Relaxed structures from a DFT study of an adlayer of NH on Mo/Si-terminated tetragonal MoSi2(110)

They can include metastable forms and reference structures, such as a clean host or a free molecule. Learned potentials proposed many of the starting structures, and made any amorphous part.

A slab (H19Mo28N19Si56), relaxed in rev-vdW-DF2 with the first 42 atoms held:
122
Lattice="12.0174 0 0 -6.0044 10.4182 0 0 0 22.5" pbc="T T F"
Si 10.746 0.245 6
Mo 8.155 0.744 6
Si 5.564 1.243 6
Si 3.021 1.733 6
Mo 0.43 2.232 6
Si 9.857 2.732 6
Si 7.314 3.222 6
Mo 4.723 3.721 6
Si 2.132 4.22 6
Si -0.411 4.71 6
Mo -3.002 5.209 6
Si 6.424 5.708 6
Si 3.881 6.198 6
Mo 1.29 6.697 6
Si -1.301 7.197 6
Si -3.844 7.686 6
Mo 5.583 8.186 6
Si 2.992 8.685 6
Si 0.449 9.175 6
Mo -2.142 9.674 6
Si -4.733 10.173 6
Mo 0 0 8.274
Si 9.426 0.499 8.274
Si 6.884 0.989 8.274
Mo 4.293 1.488 8.274
Si 1.702 1.988 8.274
Si -0.841 2.477 8.274
Mo 8.585 2.977 8.274
Si 5.994 3.476 8.274
Si 3.451 3.966 8.274
Mo 0.86 4.465 8.274
Si -1.731 4.964 8.274
Si 7.744 5.454 8.274
Mo 5.153 5.953 8.274
Si 2.562 6.452 8.274
Si 0.019 6.942 8.274
Mo -2.572 7.441 8.274
Si 6.854 7.941 8.274
Si 4.312 8.431 8.274
Mo 1.721 8.93 8.274
Si -0.871 9.429 8.274
Si -3.413 9.919 8.274
Mo -2.998 5.236 10.444
Mo 8.196 0.741 10.49
Mo 0.398 2.231 10.505
Si 9.876 2.741 10.518
Si 7.381 3.204 10.508
Si -0.452 4.74 10.459
Mo 1.248 6.707 10.477
Si -1.316 7.255 10.489
Si -3.885 7.708 10.524
Mo 5.601 8.17 10.499
Si 3.014 8.621 10.496
Si -4.769 10.155 10.534
Si 10.753 0.232 10.577
Si 3.009 1.785 10.56
Mo 4.718 3.714 10.583
Si 2.084 4.229 10.572
Si 3.869 6.178 10.623
Mo -2.128 9.703 10.551
Si 5.655 1.23 10.733
Si 6.477 5.716 10.728
Si 0.452 9.194 10.685
Si 2.488 0.116 12.567
Si 6.287 3.512 12.604
Mo 0.698 4.565 12.643
Si -1.842 5.282 12.562
Si 4.33 8.176 12.63
Si -0.845 2.327 12.697
Si 3.204 4.146 12.729
Mo 1.901 8.681 12.699
Si 9.055 0.615 12.783
Mo 8.697 2.987 12.813
Si 0.237 6.887 12.93
Mo -3.074 7.8 12.886
Mo -5.913 10.397 12.915
Mo 4.515 1.551 12.992
Mo 5.128 5.624 13.097
Si -0.719 9.396 13.063
N -1.284 3.868 13.461
N 3.846 9.686 13.544
N -1.137 7.731 13.621
N 4.763 3.559 13.672
N -2.309 9.959 13.765
N 2.032 3.292 13.875
N -2.853 5.943 13.888
Si 2.406 6.428 13.878
N 5.276 7.505 13.997
N 8.15 1.325 14.175
N -0.176 1.717 14.22
Si 6.511 0.799 14.257
Si 7.844 4.819 14.341
Si 1.577 1.659 14.377
N 0.792 5.921 14.416
Si 6.659 8.466 14.376
N 0.591 9.502 14.379
H -1.519 3.818 14.478
H 4.129 9.684 14.546
H 4.945 3.444 14.689
H -1.185 7.723 14.652
H 2.14 3.795 14.774
N 6.367 5.355 14.831
H -2.329 6.128 14.755
H 4.696 7.231 14.83
N -3.814 8.007 14.814
H -2.609 10.075 14.763
N 3.657 5.869 14.889
H -0.744 1.425 15.02
H 8.668 1.366 15.058
N 5.302 1.589 15.1
N 8.796 3.668 15.142
N 5.964 9.788 15.124
H 0.313 5.628 15.274
H 0.519 8.983 15.259
H -3.703 7.264 15.507
H 3.536 5.103 15.558
H 4.602 1.12 15.686
H 8.217 3.07 15.742
H 6.043 5.699 15.734
H -5.366 10.304 15.71
N 2.248 1.054 15.761
H 2.583 1.725 16.457

A slab (H19Mo28N19Si56), relaxed in rev-vdW-DF2 with the first 42 atoms held:
122
Lattice="12.0174 0 0 -6.0044 10.4182 0 0 0 22.5" pbc="T T F"
Si 10.746 0.245 6
Mo 8.155 0.744 6
Si 5.564 1.243 6
Si 3.021 1.733 6
Mo 0.43 2.232 6
Si 9.857 2.732 6
Si 7.314 3.222 6
Mo 4.723 3.721 6
Si 2.132 4.22 6
Si -0.411 4.71 6
Mo -3.002 5.209 6
Si 6.424 5.708 6
Si 3.881 6.198 6
Mo 1.29 6.697 6
Si -1.301 7.197 6
Si -3.844 7.686 6
Mo 5.583 8.186 6
Si 2.992 8.685 6
Si 0.449 9.175 6
Mo -2.142 9.674 6
Si -4.733 10.173 6
Mo 0 0 8.274
Si 9.426 0.499 8.274
Si 6.884 0.989 8.274
Mo 4.293 1.488 8.274
Si 1.702 1.988 8.274
Si -0.841 2.477 8.274
Mo 8.585 2.977 8.274
Si 5.994 3.476 8.274
Si 3.451 3.966 8.274
Mo 0.86 4.465 8.274
Si -1.731 4.964 8.274
Si 7.744 5.454 8.274
Mo 5.153 5.953 8.274
Si 2.562 6.452 8.274
Si 0.019 6.942 8.274
Mo -2.572 7.441 8.274
Si 6.854 7.941 8.274
Si 4.312 8.431 8.274
Mo 1.721 8.93 8.274
Si -0.871 9.429 8.274
Si -3.413 9.919 8.274
Mo -2.999 5.232 10.438
Mo 5.579 8.162 10.437
Mo 8.2 0.714 10.532
Mo 0.384 2.262 10.533
Si -0.466 4.762 10.478
Si 3.882 6.148 10.517
Mo 1.29 6.697 10.498
Si -1.302 7.246 10.518
Si 3.047 8.632 10.478
Si 10.744 0.237 10.562
Si 9.859 2.738 10.562
Si 7.39 3.215 10.55
Mo 4.747 3.685 10.571
Si 2.083 4.224 10.565
Si 6.47 5.687 10.61
Si -3.89 7.707 10.611
Si 0.498 9.169 10.565
Mo -2.166 9.709 10.572
Si -4.81 10.179 10.551
Si 5.632 1.208 10.658
Si 2.954 1.768 10.658
Si 6.138 3.172 12.625
Mo 0.716 4.749 12.629
Si -1.93 5.305 12.605
Si 4.513 8.088 12.604
Mo 1.865 8.644 12.629
Si -3.558 10.219 12.626
Si 3.21 3.9 12.736
Si -0.63 9.492 12.733
Si 9.347 0.527 12.772
Si -0.76 2.446 12.773
Mo 0.004 0.06 12.897
Mo 8.579 2.915 12.899
Mo 5.217 5.533 13.036
Mo -2.636 7.86 13.036
Mo 4.291 1.489 13.124
Si 2.771 6.317 13.077
Si -0.19 7.077 13.077
N -1.299 3.949 13.546
N 3.879 9.442 13.545
N 4.68 3.525 13.745
N -2.097 9.869 13.743
N -3.072 5.941 13.838
N 5.655 7.452 13.837
N 1.901 3.538 13.926
N 0.68 9.859 13.921
Si 6.909 1.196 14.036
Si 1.68 1.782 14.035
N 1.29 6.696 13.964
N 8.649 1.178 14.3
N -0.059 1.796 14.3
Si 7.623 4.895 14.257
Si 6.978 8.498 14.257
N 3.721 6.089 14.536
N -1.139 7.306 14.535
H -1.52 3.93 14.555
H 4.099 9.462 14.554
H -2.462 6.118 14.677
H 5.046 7.276 14.676
H 4.874 3.483 14.759
H -2.29 9.912 14.758
H 1.95 3.963 14.862
N 6.151 5.217 14.95
H 0.625 9.435 14.856
N 8.502 3.635 14.985
H 1.29 6.696 14.99
N -3.568 8.177 14.951
N 6.097 9.756 14.982
N 2.941 1.334 15.052
H 9.167 1.442 15.141
H -0.576 1.535 15.143
N 5.647 1.642 15.053
H 3.574 5.313 15.189
H -0.992 8.082 15.188
H 7.893 3.083 15.601
H -5.313 10.311 15.599
H 5.317 0.94 15.723
H 3.272 2.034 15.724
H 5.933 5.913 15.661
H -3.35 7.481 15.662

A slab (H19Mo28N19Si56), relaxed in rev-vdW-DF2 with the first 42 atoms held:
122
Lattice="12.0174 0 0 -6.0044 10.4182 0 0 0 22.5" pbc="T T F"
Si 10.746 0.245 6
Mo 8.155 0.744 6
Si 5.564 1.243 6
Si 3.021 1.733 6
Mo 0.43 2.232 6
Si 9.857 2.732 6
Si 7.314 3.222 6
Mo 4.723 3.721 6
Si 2.132 4.22 6
Si -0.411 4.71 6
Mo -3.002 5.209 6
Si 6.424 5.708 6
Si 3.881 6.198 6
Mo 1.29 6.697 6
Si -1.301 7.197 6
Si -3.844 7.686 6
Mo 5.583 8.186 6
Si 2.992 8.685 6
Si 0.449 9.175 6
Mo -2.142 9.674 6
Si -4.733 10.173 6
Mo 0 0 8.274
Si 9.426 0.499 8.274
Si 6.884 0.989 8.274
Mo 4.293 1.488 8.274
Si 1.702 1.988 8.274
Si -0.841 2.477 8.274
Mo 8.585 2.977 8.274
Si 5.994 3.476 8.274
Si 3.451 3.966 8.274
Mo 0.86 4.465 8.274
Si -1.731 4.964 8.274
Si 7.744 5.454 8.274
Mo 5.153 5.953 8.274
Si 2.562 6.452 8.274
Si 0.019 6.942 8.274
Mo -2.572 7.441 8.274
Si 6.854 7.941 8.274
Si 4.312 8.431 8.274
Mo 1.721 8.93 8.274
Si -0.871 9.429 8.274
Si -3.413 9.919 8.274
Si -0.482 4.72 10.434
Si 6.459 5.708 10.404
Mo 8.186 0.738 10.524
Mo 0.374 2.244 10.525
Si 3.906 6.184 10.536
Mo 1.348 6.684 10.475
Mo 5.569 8.191 10.453
Si 3.053 8.653 10.492
Si 0.563 9.175 10.474
Mo -2.157 9.681 10.536
Si -4.836 10.163 10.493
Si 10.705 0.239 10.556
Si 3.017 1.716 10.619
Si 9.837 2.756 10.605
Mo 4.717 3.727 10.552
Si 2.085 4.197 10.588
Mo 8.979 5.252 10.55
Si -1.22 7.215 10.582
Si -3.862 7.704 10.604
Si 7.337 3.19 10.69
Si 5.617 1.225 11.003
Si -0.512 9.213 12.534
Si -3.699 10.061 12.518
Mo 0.547 4.661 12.599
Mo 5.518 5.97 12.64
Si 4.398 8.126 12.671
Mo 1.931 8.815 12.748
Si 9.213 0.687 12.821
Si -0.796 2.299 12.833
Si 3.494 3.632 12.754
Si -2.101 5.115 12.843
Mo -2.258 7.54 12.792
Mo 5.956 10.373 12.79
Si 2.308 6.358 12.89
Mo 8.624 2.958 12.971
Si 6.179 3.461 13.002
Mo 4.276 0.766 13.277
N 3.659 5.279 13.441
N 3.931 9.652 13.509
N 1.925 3.252 13.574
N -1.256 3.811 13.686
N 4.712 2.787 13.774
N -2.811 9.247 13.762
Si 1.653 1.521 13.939
N -2.895 5.999 14.168
N 6.263 4.824 14.251
N 1.154 5.955 14.35
N 4.881 7.347 14.264
Si 7.099 0.007 14.442
N 8.395 1.178 14.432
N -0.051 1.598 14.357
Si 0.529 7.568 14.363
H 2.018 3.652 14.524
H 3.692 5.223 14.473
H 4.013 9.591 14.531
H -1.404 3.774 14.708
Si 6.504 7.69 14.674
N 6.492 9.369 14.746
H 4.699 2.804 14.8
N -1.083 7.634 14.828
H -3.021 9.333 14.76
N 5.548 0.407 14.929
H -2.208 6.402 14.876
H 4.187 6.952 14.903
H 5.555 4.822 15.004
Si 7.808 5.242 14.989
N 2.833 1.055 15.055
N 1.607 8.81 15.091
H -0.496 1.266 15.216
H 1.276 5.43 15.224
H -4.757 9.855 15.223
H 8.917 1.478 15.261
N 8.503 3.719 15.256
H -1.29 8.543 15.257
H 2.467 8.587 15.6
H 7.845 3.064 15.694
H 3.101 1.683 15.82
H 5.22 0.557 15.885
N 7.143 6.618 15.923
H 7.782 7.079 16.578
